Relaxed point defects in Cu2ZnSiTe2S2 (Fmm2)

Each is one defect in a periodic cell, named by the atoms that it adds and removes. Nearby atoms may have rearranged, and its site needn't be the most stable one. Unless it was free, the lattice is the bulk crystal's, which may come from another functional.

Zn in place of one Te atom (Cu12S12Si6Te11Zn7, charge -2), relaxed in r2SCAN+rVV10:
48
Lattice="-3.9064 8.0158 5.5495 -3.9064 8.0158 -5.5495 -7.8128 -8.0158 0" pbc="T T T"
Cu -10.49 1.887 -5.145
S -5.771 3.942 -4.437
S -9.923 4.046 -4.415
Zn -11.74 0.257 -3.614
Si -7.652 -0.001 -3.198
Zn -7.848 4.02 -3.188
Si -3.917 4.018 -3.245
Si -11.722 4.075 -3.179
Si -7.983 7.987 -3.23
Te -3.909 6.116 -1.873
Te -7.8 -1.973 -1.724
Te -7.943 9.941 -1.676
Te -7.705 1.956 -1.636
Te -11.744 2.08 -1.65
Te -3.531 2.134 -1.576
Te -11.711 5.997 -1.608
Te -7.812 6.08 -1.637
Cu -9.823 -2.01 -0.141
Cu -5.647 1.985 -0.11
Cu -5.762 5.98 -0.074
Cu -9.998 10.01 -0.119
Cu -5.903 -1.995 -0.045
Cu -9.733 1.969 -0.05
Cu -13.7 6.01 -0.007
Cu -9.737 6.054 0.009
Cu -5.948 9.965 -0.048
Cu -9.78 13.954 -0.018
Cu -1.242 1.886 0.363
S -9.953 -0.049 1.038
S -2.358 -0.049 1.025
S -9.557 4.009 1.02
S -13.264 7.997 1.048
S -6.1 12.009 1.019
S -9.604 -3.969 1.102
S -5.873 0.001 1.09
S -5.968 3.975 1.06
S -5.68 7.959 1.062
S -9.749 8.064 1.117
Zn -7.962 0.035 2.336
Si -7.827 3.996 2.284
Zn -3.896 4.016 2.336
Si -11.72 0.107 2.426
Zn -11.763 3.8 2.426
Zn -7.675 8.073 2.368
Zn -11.682 1.97 3.856
Te -8.194 2.103 3.934
Te -7.811 5.936 3.874
Te -3.918 6.049 3.894

Zn in place of one Te atom (Cu12S12Si6Te11Zn7, charge -4), loosely relaxed in r2SCAN+rVV10:
48
Lattice="-3.9064 8.0158 5.5495 -3.9064 8.0158 -5.5495 -7.8128 -8.0158 0" pbc="T T T"
Cu -5.876 5.985 -5.541
Cu -10.475 2.055 -4.966
S -9.341 4.021 -4.455
S -9.408 -0.005 -4.447
Zn -11.752 0.273 -3.518
Si -3.796 4.02 -3.258
Si -7.948 7.957 -3.19
Si -7.715 -0.042 -3.131
Zn -7.54 3.987 -3.138
Te -3.924 6.114 -1.891
Te -11.754 2.207 -1.786
Te -11.713 5.913 -1.73
Te -7.805 -2 -1.589
Te -7.694 1.917 -1.574
Te -3.523 2.08 -1.65
Te -7.799 6.06 -1.573
Te -7.957 9.899 -1.604
Cu -9.91 -2.02 -0.086
Cu -5.607 1.935 -0.116
Cu -9.828 1.99 -0.1
Cu -13.622 6.05 -0.058
Cu -10.038 9.968 -0.116
Cu -5.852 10.016 -0.082
Cu -5.787 -2.046 -0.021
Cu -5.754 6.009 -0.03
Cu -9.839 6.056 -0.035
Cu -1.215 2.083 0.527
S -2.343 -0.018 1.047
S -9.705 4.015 1.029
S -6.135 3.953 1.03
S -2.397 4.016 1.022
S -5.964 12.047 1.025
S -9.97 -0.018 1.055
S -5.802 -0.025 1.1
S -9.839 8.037 1.143
S -5.619 8 1.074
S -9.509 11.949 1.075
Si -7.842 -3.937 1.722
Si -7.953 3.98 2.261
Zn -7.693 8.071 2.277
Zn -7.933 -0.026 2.363
Zn -4.19 3.961 2.375
Si -11.689 0.115 2.491
Zn -11.774 3.771 2.52
Te -7.779 5.952 3.796
Te -8.201 2.072 3.881
Te -3.937 6.027 3.925
Zn -11.655 1.959 3.99

Zn in place of one Te atom (Cu12S12Si6Te11Zn7, charge -1, atomic moments summing to 0.6 μB), relaxed in r2SCAN+rVV10:
48
Lattice="-3.9064 8.0158 5.5495 -3.9064 8.0158 -5.5495 -7.8128 -8.0158 0" pbc="T T T"
Cu -10.476 1.883 -5.138
S -5.718 3.945 -4.452
S -9.917 4.04 -4.403
Zn -11.754 0.217 -3.556
Si -7.674 -0.042 -3.205
Zn -7.811 4.01 -3.207
Si -3.885 4.008 -3.229
Si -11.721 4.085 -3.174
Si -7.967 8.012 -3.218
Te -3.909 6.09 -1.843
Te -7.815 -2.031 -1.694
Te -7.684 1.926 -1.655
Te -11.752 2.08 -1.666
Te -7.969 9.98 -1.675
Te -3.524 2.127 -1.567
Te -11.716 6.007 -1.612
Te -7.819 6.075 -1.641
Cu -9.834 -2.027 -0.115
Cu -9.725 1.976 -0.108
Cu -5.647 1.994 -0.099
Cu -5.785 5.963 -0.073
Cu -10.009 9.999 -0.103
Cu -5.964 9.964 -0.085
Cu -5.896 -1.998 -0.036
Cu -13.697 5.979 -0.008
Cu -9.747 6.028 0.007
Cu -9.775 13.964 -0.01
Cu -1.259 1.901 0.356
S -9.927 -0.03 1.002
S -2.324 -0.038 1.041
S -9.607 3.979 1.024
S -5.694 7.964 1.029
S -6.03 11.98 1.034
S -9.618 -3.969 1.132
S -5.846 0.004 1.088
S -6.001 3.974 1.08
S -13.31 7.968 1.065
S -9.773 8.04 1.114
Zn -7.93 0.045 2.333
Si -11.712 0.179 2.304
Zn -11.727 3.844 2.336
Si -7.851 3.989 2.309
Zn -3.92 4.09 2.37
Zn -7.693 8.071 2.369
Zn -11.674 1.94 3.892
Te -8.212 2.095 3.948
Te -7.812 5.939 3.881
Te -3.916 6.183 3.904

Zn in place of one Te atom (Cu12S12Si6Te11Zn7, charge -3, atomic moments summing to 0.6 μB), relaxed in r2SCAN+rVV10:
48
Lattice="-3.9064 8.0158 5.5495 -3.9064 8.0158 -5.5495 -7.8128 -8.0158 0" pbc="T T T"
Cu -10.492 2.003 -4.978
S -5.67 3.946 -4.476
S -9.563 4.073 -4.44
Zn -11.746 0.209 -3.506
Si -11.727 3.865 -3.549
Si -3.846 3.997 -3.265
Si -7.701 -0.005 -3.18
Zn -7.656 4.053 -3.179
Si -7.954 7.999 -3.213
Te -3.932 6.072 -1.875
Te -11.714 5.839 -1.755
Te -7.81 -1.956 -1.653
Te -11.751 2.077 -1.658
Te -7.7 1.962 -1.626
Te -3.527 2.094 -1.63
Te -7.8 6.105 -1.594
Te -7.954 9.948 -1.644
Cu -9.881 -1.984 -0.13
Cu -5.834 -1.996 -0.059
Cu -9.752 1.979 -0.054
Cu -5.629 1.959 -0.133
Cu -13.63 6.019 -0.082
Cu -9.829 6.033 -0.059
Cu -10.022 9.987 -0.125
Cu -1.973 -2.024 0
Cu -5.764 6.001 -0.029
Cu -5.928 9.99 -0.037
Cu -1.191 2.053 0.537
S -2.328 0.001 1.038
S -9.653 4.011 1.03
S -6.068 3.958 1.034
S -6.006 12.034 1.026
S -9.955 -0.027 1.064
S -5.822 -0.001 1.088
S -2.157 4.083 1.064
S -13.313 7.999 1.056
S -9.821 8.033 1.104
S -5.645 7.982 1.083
Si -7.9 3.974 2.267
Zn -4.073 4.018 2.34
Zn -7.706 8.072 2.303
Zn -7.932 -0.041 2.364
Si -11.697 0.129 2.48
Zn -11.764 3.808 2.5
Te -7.794 5.941 3.82
Te -8.197 2.068 3.895
Te -3.932 6.054 3.92
Zn -11.66 1.99 3.962

Zn in place of one Si atom (Cu12S12Si5Te12Zn7, charge -2), relaxed in r2SCAN+rVV10:
48
Lattice="-3.9064 8.0158 5.5495 -3.9064 8.0158 -5.5495 -7.8128 -8.0158 0" pbc="T T T"
S -9.604 -0.003 -4.459
S -6.008 8.017 -4.459
S -9.915 4.028 -4.429
S -5.679 3.982 -4.432
Zn -7.796 4.011 -3.253
Zn -11.713 0.002 -3.215
Si -7.808 0.004 -3.214
Si -11.72 4.02 -3.175
Si -3.883 3.996 -3.174
Si -7.802 8.014 -3.213
Te -7.804 -1.955 -1.693
Te -7.798 1.965 -1.685
Te -7.821 6.05 -1.679
Te -7.826 9.974 -1.688
Te -3.92 2.049 -1.616
Te -11.73 2.059 -1.619
Te -11.713 5.967 -1.621
Te -3.896 5.958 -1.618
Cu -5.884 -5.998 0.01
Cu -9.725 -1.997 -0.01
Cu -5.885 -2.005 -0.014
Cu -9.739 2.008 -0.021
Cu -5.887 2.011 0.002
Cu -1.954 2.039 0.017
Cu -13.703 5.997 0.013
Cu -9.758 6.004 0.002
Cu -5.898 6.016 -0.002
Cu -9.772 10.024 -0.014
Cu -5.921 10.02 -0.009
Cu -9.768 14.006 0.006
S -9.732 0.01 1.022
S -5.857 8.013 1.036
S -9.608 -3.982 1.132
S -5.687 -0.01 1.08
S -9.585 3.995 1.098
S -6.018 4.016 1.102
S -9.911 8.022 1.094
S -5.995 12.007 1.126
Zn -11.697 0.005 2.285
Zn -7.819 -0.011 2.28
Zn -7.774 8.018 2.296
Zn -11.699 3.932 2.391
Si -7.805 4.003 2.361
Zn -3.908 4.082 2.395
Te -7.822 2.049 3.909
Te -7.813 5.953 3.914
Te -11.721 1.958 3.965
Te -3.914 6.062 3.962

Zn in place of one Si atom (Cu12S12Si5Te12Zn7, charge -1, atomic moments summing to 0.7 μB), loosely relaxed in r2SCAN+rVV10:
48
Lattice="-3.9064 8.0158 5.5495 -3.9064 8.0158 -5.5495 -7.8128 -8.0158 0" pbc="T T T"
Cu -9.808 2.022 -5.519
Cu -5.84 5.991 -5.53
S -9.608 -0.005 -4.439
S -9.921 4.039 -4.42
S -5.68 3.983 -4.424
S -6.007 8.016 -4.442
Zn -11.714 -0.001 -3.187
Si -7.805 0.008 -3.208
Si -11.729 4.017 -3.171
Zn -7.799 4.017 -3.245
Si -3.879 4.003 -3.172
Si -7.814 8.014 -3.2
Te -7.762 -1.957 -1.688
Te -7.765 1.969 -1.675
Te -7.837 6.055 -1.671
Te -7.848 9.972 -1.684
Te -3.884 2.038 -1.619
Te -11.72 2.068 -1.61
Te -3.885 5.945 -1.603
Te -11.743 5.972 -1.614
Cu -9.694 -1.993 -0.027
Cu -5.84 -1.998 -0.013
Cu -9.715 2.007 -0.034
Cu -5.848 2.008 0
Cu -1.939 2.039 0.032
Cu -13.72 5.993 0.023
Cu -9.776 6.001 -0.002
Cu -5.9 6.008 -0.014
Cu -9.793 10.027 -0.012
Cu -5.926 10.022 -0.021
S -9.744 0.009 1.011
S -5.871 8.011 1.016
S -9.611 -3.975 1.127
S -5.693 -0.008 1.087
S -9.593 3.992 1.093
S -6.028 4.011 1.097
S -9.922 8.021 1.088
S -5.994 11.999 1.127
Zn -11.72 0.005 2.255
Zn -7.833 -0.014 2.271
Zn -7.789 8.023 2.265
Zn -11.698 3.947 2.375
Si -7.814 3.997 2.356
Zn -3.919 4.061 2.376
Te -7.852 2.043 3.917
Te -7.777 5.962 3.913
Te -3.915 6.059 3.946
Te -11.723 1.963 3.956

Si in place of one S atom (Cu12S11Si7Te12Zn6, charge -2), loosely relaxed in r2SCAN+rVV10:
48
Lattice="-3.9064 8.0158 5.5495 -3.9064 8.0158 -5.5495 -7.8128 -8.0158 0" pbc="T T T"
Cu -5.882 5.999 -5.522
S -9.602 0.001 -4.451
S -9.961 4.01 -4.453
S -5.72 3.957 -4.495
S -5.961 8.003 -4.422
Zn -7.826 3.993 -3.292
Zn -11.678 0.002 -3.151
Si -7.812 -0.001 -3.192
Si -11.775 4.01 -3.181
Si -3.941 4.034 -3.215
Si -7.785 8.008 -3.21
Te -7.796 -1.992 -1.698
Te -7.805 1.972 -1.678
Te -7.778 6.037 -1.673
Te -7.794 9.952 -1.65
Te -11.686 2.088 -1.609
Te -3.934 2.083 -1.631
Te -11.673 5.95 -1.606
Te -3.825 5.94 -1.602
Cu -9.7 -2.067 0.035
Cu -5.895 -1.992 0.021
Cu -5.886 2.005 0.013
Cu -1.977 1.977 0.008
Cu -9.752 2.103 0.029
Cu -13.671 6.012 -0.02
Cu -5.834 6.035 -0.009
Cu -9.706 6.057 0.001
Cu -9.791 10.001 -0.046
Cu -5.859 10.004 0.005
Si -9.872 0.018 0.87
S -9.667 -4.048 1.108
S -5.673 -0.003 1.12
S -5.991 4.023 1.113
S -9.543 4.066 1.099
S -9.913 8.039 1.109
S -5.793 8.008 1.146
S -6.017 12.025 1.098
Zn -7.958 -0.054 2.22
Si -11.661 -0.008 2.277
Zn -11.691 3.948 2.296
Si -7.784 3.998 2.38
Zn -3.906 4.054 2.376
Zn -7.821 8.024 2.366
Te -11.761 1.941 3.917
Te -7.822 2.028 3.898
Te -7.818 5.951 3.94
Te -3.943 6.095 3.953
Cu -9.793 2.008 5.52

Si in place of one S atom (Cu12S11Si7Te12Zn6, charge -1, atomic moments summing to 0.6 μB), relaxed in r2SCAN+rVV10:
48
Lattice="-3.9064 8.0158 5.5495 -3.9064 8.0158 -5.5495 -7.8128 -8.0158 0" pbc="T T T"
Cu -5.85 5.996 -5.536
S -5.713 3.973 -4.476
S -9.62 0.002 -4.437
S -9.939 3.997 -4.441
S -5.939 7.992 -4.415
Zn -7.812 3.998 -3.252
Si -7.82 -0.013 -3.191
Si -11.729 4.014 -3.158
Si -3.926 4.023 -3.204
Si -7.762 8.009 -3.2
Zn -11.682 0.006 -3.131
Te -7.786 -1.99 -1.68
Te -7.777 1.952 -1.66
Te -11.72 6.012 -1.666
Te -7.801 6.048 -1.658
Te -7.807 9.962 -1.654
Te -11.668 2.083 -1.551
Te -3.917 2.079 -1.627
Te -3.854 5.929 -1.592
Cu -9.711 -2.115 0.036
Cu -5.872 -2.011 0.017
Cu -5.858 2.01 0.022
Cu -1.959 1.954 0.007
Cu -13.695 6.027 -0.027
Cu -9.778 6.045 -0.04
Cu -5.862 6.029 -0.01
Cu -9.795 10.014 -0.029
Cu -5.883 10.025 0.001
Cu -9.684 2.063 0.073
Si -9.886 -0.055 0.892
S -9.616 -4.09 1.126
S -5.628 -0.009 1.092
S -5.999 4.022 1.112
S -9.56 4.066 1.099
S -9.936 8.028 1.097
S -5.854 8.018 1.115
S -6.022 12.048 1.091
Zn -7.863 0.04 2.151
Si -3.951 8.035 2.244
Zn -11.705 3.968 2.308
Si -7.786 4.014 2.379
Zn -3.896 4.043 2.358
Zn -7.877 8.024 2.367
Te -11.757 1.935 3.896
Te -7.822 2.039 3.898
Te -7.805 5.956 3.943
Te -3.931 6.112 3.897
Cu -9.802 2 5.522

Si in place of one Te atom (Cu12S12Si7Te11Zn6, charge -1, atomic moments summing to 0.5 μB), relaxed in r2SCAN+rVV10:
48
Lattice="-3.9064 8.0158 5.5495 -3.9064 8.0158 -5.5495 -7.8128 -8.0158 0" pbc="T T T"
S -9.593 0.017 -4.461
S -5.996 8.026 -4.458
S -9.924 4.009 -4.447
S -5.723 3.986 -4.446
Zn -11.7 0.014 -3.218
Si -7.797 -0.012 -3.205
Si -11.71 4.025 -3.187
Zn -7.827 3.996 -3.215
Si -3.9 4.004 -3.219
Si -7.814 8.017 -3.221
Te -7.82 -1.99 -1.702
Te -7.807 6.075 -1.654
Te -7.868 9.965 -1.661
Te -7.752 1.933 -1.638
Te -11.721 2.076 -1.623
Te -3.721 2.083 -1.606
Te -3.904 5.948 -1.646
Te -11.712 5.965 -1.623
Cu -6.249 -6.028 -0.057
Cu -5.747 1.996 -0.059
Cu -1.566 1.979 -0.064
Cu -9.888 10.033 -0.065
Cu -9.75 -2.009 -0.009
Cu -5.9 -1.999 -0.025
Cu -9.734 2.006 -0.012
Cu -13.708 6.037 -0.007
Cu -9.752 6.041 0.004
Cu -5.86 6.004 0.006
Cu -5.913 10.01 -0.011
Cu -9.76 14.02 -0.005
S -9.579 -4.031 1.095
S -9.928 -0.005 1.082
S -5.72 -0.005 1.096
S -9.572 4.023 1.072
S -5.989 3.985 1.096
S -9.886 8.048 1.105
S -5.692 8.003 1.095
S -6.046 12.042 1.069
Zn -7.868 0.002 2.322
Si -7.814 4.005 2.329
Zn -3.876 4.04 2.335
Zn -7.76 8.042 2.334
Si -11.717 0.142 2.436
Zn -11.734 3.79 2.422
Si -11.71 1.942 3.826
Te -7.998 2.068 3.925
Te -7.808 5.955 3.902
Te -3.914 6.098 3.886

Si in place of one Cu atom (Cu11S12Si7Te12Zn6, charge +3), relaxed in r2SCAN+rVV10:
48
Lattice="-3.9064 8.0158 5.5495 -3.9064 8.0158 -5.5495 -7.8128 -8.0158 0" pbc="T T T"
S -9.611 0.132 -4.511
S -9.871 3.868 -4.505
S -5.592 4.022 -4.475
S -6.128 7.99 -4.479
Si -7.687 0.082 -3.172
Si -11.833 3.931 -3.188
Zn -7.549 4.026 -3.177
Si -3.823 4.029 -3.188
Si -7.891 7.989 -3.179
Zn -4.183 7.982 -3.172
Te -7.851 -1.882 -1.652
Te -3.884 2.064 -1.656
Te -11.696 5.886 -1.666
Te -11.74 2.009 -1.647
Te -7.782 1.996 -1.621
Te -3.905 5.959 -1.626
Te -7.832 6.054 -1.626
Te -7.841 9.959 -1.648
Cu -5.866 -2.105 -0.042
Cu -9.787 -1.951 0.019
Cu -9.784 2.019 -0.049
Cu -5.844 1.959 0.024
Cu -9.787 5.969 0.006
Cu -5.883 6.019 0.018
Cu -13.685 6.113 -0.037
Cu -5.879 10.059 -0.007
Cu -2.065 2.018 0.115
Cu -9.693 10.007 0.098
S -9.658 -3.976 1.083
S -5.76 -0.073 1.082
S -9.894 0.057 1.104
S -9.643 3.965 1.104
S -6.054 3.982 1.101
S -9.864 7.985 1.086
S -5.665 8.043 1.088
S -5.951 12.084 1.071
Zn -7.833 -0.113 2.291
Zn -3.964 3.994 2.336
Zn -11.704 4.124 2.296
Si -7.85 4.084 2.321
Zn -7.758 8.034 2.322
Si -3.878 7.952 2.321
Te -11.864 1.973 3.947
Te -7.676 2.04 3.929
Te -7.81 5.98 3.903
Te -3.919 6.058 3.908
Si -9.759 1.997 5.376
Cu -5.876 6.004 5.538

Si in place of one Cu atom (Cu11S12Si7Te12Zn6, charge +2, atomic moments summing to 0.6 μB), loosely relaxed in r2SCAN+rVV10:
48
Lattice="-3.9064 8.0158 5.5495 -3.9064 8.0158 -5.5495 -7.8128 -8.0158 0" pbc="T T T"
Si -9.734 2.002 -5.529
S -5.648 4.009 -4.451
S -6.078 8.004 -4.472
Si -7.765 -0.01 -3.212
Si -11.771 4.023 -3.217
Zn -7.694 4.049 -3.191
Si -3.86 3.997 -3.189
Si -7.857 8.028 -3.189
Zn -4.061 7.966 -3.205
Te -11.719 2.046 -1.711
Te -7.829 1.955 -1.688
Te -7.853 -1.921 -1.639
Te -3.897 2.062 -1.63
Te -11.706 5.924 -1.633
Te -3.915 5.938 -1.633
Te -7.819 6.092 -1.629
Te -7.817 9.964 -1.629
Cu -5.886 -1.874 -0.069
Cu -9.797 2.011 -0.057
Cu -9.803 -1.977 0.01
Cu -1.968 -2.016 0.001
Cu -5.89 2.032 -0.039
Cu -13.682 5.891 -0.047
Cu -9.766 5.989 0.003
Cu -5.877 6.031 0.021
Cu -5.843 9.991 -0.034
Cu -1.992 2.017 0.058
Cu -9.734 10.015 0.062
S -9.644 -3.986 1.087
S -6.019 -3.826 1.073
S -9.884 0.037 1.086
S -5.75 0.054 1.109
S -9.641 3.973 1.083
S -6.055 4.012 1.093
S -13.512 7.847 1.067
S -9.888 7.995 1.087
S -5.652 8.023 1.11
S -5.956 11.962 1.116
Si -11.666 -0.058 2.333
Zn -7.833 -0.078 2.311
Zn -3.949 3.986 2.324
Zn -11.682 4.063 2.33
Si -7.856 4.068 2.322
Zn -7.784 8.038 2.328
Te -7.742 2.056 3.925
Te -7.809 5.977 3.903
Te -3.92 6.043 3.904
Te -11.752 1.943 3.961

Si in place of one Zn atom (Cu12S12Si7Te12Zn5, charge +2), loosely relaxed in r2SCAN+rVV10:
48
Lattice="-3.9064 8.0158 5.5495 -3.9064 8.0158 -5.5495 -7.8128 -8.0158 0" pbc="T T T"
S -9.926 3.997 -4.467
S -5.684 4.009 -4.477
S -9.774 -0.008 -4.406
S -5.793 8.022 -4.435
Si -11.736 4.033 -3.26
Si -3.876 3.981 -3.271
Si -11.676 0 -3.191
Zn -7.801 4.012 -3.237
Si -7.786 0.002 -3.122
Si -7.784 8.018 -3.149
Te -11.72 2.029 -1.666
Te -3.909 5.985 -1.675
Te -7.817 -1.969 -1.632
Te -7.802 1.97 -1.634
Te -3.918 2.099 -1.625
Te -11.731 5.931 -1.626
Te -7.828 6.06 -1.646
Te -7.815 9.969 -1.636
Cu -5.937 -6.035 -0.018
Cu -9.776 -1.999 -0.016
Cu -5.88 -1.996 0.019
Cu -9.756 2.002 -0.004
Cu -5.876 1.994 0.027
Cu -1.929 1.978 -0.033
Cu -13.756 6.04 -0.028
Cu -9.792 6.022 0.017
Cu -5.902 6.029 -0.007
Cu -9.803 10.021 0.013
Cu -5.882 10.007 -0.008
S -9.63 -4.026 1.061
S -9.903 -0.001 1.08
S -5.625 -0.006 1.096
S -9.579 4.009 1.08
S -6.006 4.015 1.091
S -9.955 8.023 1.12
S -5.706 8.013 1.085
S -5.973 12.04 1.063
Si -11.712 0 2.323
Zn -7.8 -0.009 2.33
Zn -11.669 4.018 2.294
Zn -3.915 3.993 2.311
Zn -7.788 8.029 2.349
Si -7.796 4.009 2.369
Te -11.729 1.957 3.846
Te -7.828 2.043 3.923
Te -7.821 5.969 3.936
Te -3.931 6.063 3.852
Cu -5.846 6.036 5.538

Zn in place of one Cu atom (Cu23S24Si12Te24Zn13, charge +1), loosely relaxed in r2SCAN+rVV10:
96
Lattice="0 -12.0238 5.5495 7.8128 0 -11.0991 7.8128 0 11.0991" pbc="T T T"
Si 7.812 -4.003 -8.75
Zn 7.748 -0.016 -8.742
Te 7.811 -5.952 -7.187
Te 7.815 -2.065 -7.18
Cu 5.847 -2.008 -5.55
Cu 9.767 -2.016 -5.54
S 6.013 -8.016 -4.467
S 5.694 -4.011 -4.454
S 9.927 -4.027 -4.465
S 6.019 -0.003 -4.462
S 9.603 -0.008 -4.457
S 9.624 -8.006 -4.425
Si 7.78 -8.029 -3.184
Si 3.902 -4.021 -3.196
Zn 7.811 -4.011 -3.234
Si 11.721 -4.01 -3.202
Zn 3.918 -0.057 -3.25
Si 7.812 -0.01 -3.194
Zn 11.718 -0.004 -3.228
Te 7.824 -6.064 -1.651
Te 11.707 -2.055 -1.652
Te 7.812 -9.979 -1.631
Te 3.911 -5.971 -1.641
Te 11.718 -5.947 -1.627
Te 3.911 -2.07 -1.634
Te 7.813 -1.965 -1.647
Cu 5.846 -10.024 0
Cu 9.768 -10.026 0.009
Cu 1.959 -5.998 0.001
Cu 5.872 -6.016 -0.005
Cu 9.76 -6.014 0.009
Cu 1.936 -1.998 -0.025
Cu 5.869 -2.01 -0.001
Cu 9.758 -2.006 -0.003
Cu 13.646 -2.011 -0.008
S 2.108 -8.013 1.088
S 5.695 -8.021 1.092
S 9.932 -8.02 1.09
S 13.514 -8.014 1.091
S 1.796 -3.996 1.093
S 6.023 -4.014 1.089
S 9.604 -4.008 1.09
S 13.833 -4.007 1.09
S 2.108 -0.014 1.115
S 5.715 -0.005 1.092
S 9.926 -0.005 1.087
S 13.497 -0.01 1.093
Si 3.902 -7.986 2.334
Zn 7.823 -8.014 2.322
Zn 3.914 -4.004 2.313
Zn 11.717 -4.008 2.317
Zn 7.84 -0.004 2.328
Si 11.72 -8.014 2.358
Si 7.815 -4.008 2.354
Si 11.706 -0.009 2.363
Te 7.842 -10.069 3.898
Te 4.009 -9.981 3.857
Te 11.706 -9.976 3.901
Te 3.926 -6.053 3.903
Te 11.72 -6.056 3.902
Te 7.825 -5.964 3.901
Te 7.812 -2.055 3.908
Te 3.9 -1.956 3.902
Te 11.712 -1.965 3.909
Zn 1.959 -10.019 5.428
Cu 1.97 -6.027 5.523
Cu 5.885 -6.005 5.543
Cu 13.66 -6.008 5.544
Cu 5.854 -1.998 5.543
Cu 5.92 -10.024 5.575
Cu 9.772 -10.019 5.567
Cu 13.629 -10.023 5.573
Cu 9.772 -6.006 5.55
Cu 9.762 -2.002 5.552
S 6.047 -8.01 6.639
S 9.612 -8.011 6.639
S 5.7 -4.004 6.635
S 9.924 -4.005 6.642
Si 3.946 -12.013 7.919
Zn 4.002 -7.995 7.916
Si 7.835 -8.015 7.913
Zn 11.709 -8.016 7.866
Zn 7.814 -4.019 7.861
Si 7.824 -0.03 7.884
Te 11.72 -10.067 9.449
Te 3.915 -10.06 9.469
Te 7.818 -9.975 9.456
Te 7.824 -6.057 9.458
Te 7.794 -1.965 9.452
Cu 5.874 -10.013 11.103
Cu 9.769 -10.014 11.092
Cu 5.871 -6.01 11.099
S 6.031 -12.019 12.19
S 9.619 -12.016 12.192
Zn 7.812 -7.958 13.39
Te 7.725 -10.057 14.954

Cu in place of one Zn atom (Cu25S24Si12Te24Zn11, charge -1), relaxed in r2SCAN+rVV10:
96
Lattice="0 -12.0238 5.5495 7.8128 0 -11.0991 7.8128 0 11.0991" pbc="T T T"
Cu 7.809 -0.002 -8.859
Si 7.813 -3.971 -8.696
Te 7.811 -5.959 -7.179
Te 7.815 -1.977 -7.231
Cu 5.898 -2.007 -5.571
Cu 9.726 -2.008 -5.569
Cu 5.864 -6.015 -5.533
Cu 9.758 -6.017 -5.533
S 5.697 -4.004 -4.459
S 9.927 -4.005 -4.462
S 6.018 0.001 -4.462
S 9.607 -0.003 -4.455
S 6.024 -8.016 -4.44
S 9.603 -8.017 -4.436
Si 3.912 -4.007 -3.196
Zn 7.813 -4.014 -3.235
Si 11.711 -4.006 -3.193
Zn 3.916 0.001 -3.225
Si 7.812 -0.001 -3.205
Zn 11.714 -0.001 -3.223
Si 7.813 -8.055 -3.15
Te 7.811 -10.045 -1.684
Te 7.81 -6.061 -1.641
Te 3.898 -5.956 -1.635
Te 11.722 -5.956 -1.632
Te 3.891 -2.059 -1.639
Te 11.732 -2.06 -1.633
Te 7.807 -1.952 -1.645
Cu 5.899 -10.016 -0.025
Cu 9.725 -10.018 -0.016
Cu 1.949 -6.008 0.015
Cu 5.858 -6.01 0
Cu 9.755 -6.008 -0.001
Cu 13.674 -6.01 0.02
Cu 1.952 -1.999 0.036
Cu 5.848 -2.001 -0.007
Cu 9.762 -2.001 -0.005
Cu 13.675 -1.995 0.034
S 2.117 -8.017 1.096
S 5.7 -8.019 1.087
S 9.923 -8.015 1.084
S 13.509 -8.021 1.104
S 1.789 -4.013 1.114
S 6.017 -4.003 1.095
S 9.61 -4.005 1.102
S 13.84 -4.01 1.108
S 2.104 -0.001 1.112
S 5.714 -0.001 1.101
S 13.527 -0.001 1.119
Zn 7.813 -8.021 2.308
Zn 3.901 -3.999 2.333
Zn 11.734 -3.996 2.334
Si 3.884 0 2.329
Zn 7.814 0 2.321
Si 11.74 0 2.328
Si 3.915 -8.017 2.354
Si 11.709 -8.015 2.357
Si 7.812 -4.003 2.353
Te 7.811 -10.071 3.902
Te 3.892 -9.964 3.915
Te 11.726 -9.964 3.917
Te 3.901 -6.067 3.914
Te 11.723 -6.064 3.916
Te 7.809 -5.96 3.906
Te 7.806 -2.056 3.914
Te 3.895 -1.941 3.913
Te 11.722 -1.94 3.914
Cu 5.853 -10.019 5.547
Cu 9.76 -10.017 5.545
Cu 5.845 -2 5.549
Cu 9.766 -1.997 5.545
Cu 1.953 -10.027 5.584
Cu 13.674 -10.027 5.583
Cu 5.854 -6.008 5.551
Cu 9.763 -6.01 5.552
S 9.911 -12.021 6.645
S 6.018 -8.015 6.643
S 9.607 -8.017 6.65
S 9.926 -4.004 6.641
S 9.604 0 6.65
S 5.7 -4.008 6.651
Zn 3.9 -8.024 7.882
Si 7.812 -8.016 7.906
Zn 11.733 -8.027 7.884
Zn 7.818 -3.999 7.882
Te 3.897 -10.082 9.46
Te 11.726 -10.084 9.463
Te 7.808 -9.965 9.465
Te 7.812 -6.066 9.465
Te 7.812 -1.946 9.473
Cu 5.842 -10.02 11.095
Cu 9.769 -10.019 11.098
S 6.019 -12.022 12.194
Zn 7.817 -8.014 13.436
Si 7.811 -12.021 13.465
Te 7.814 -10.073 15.022
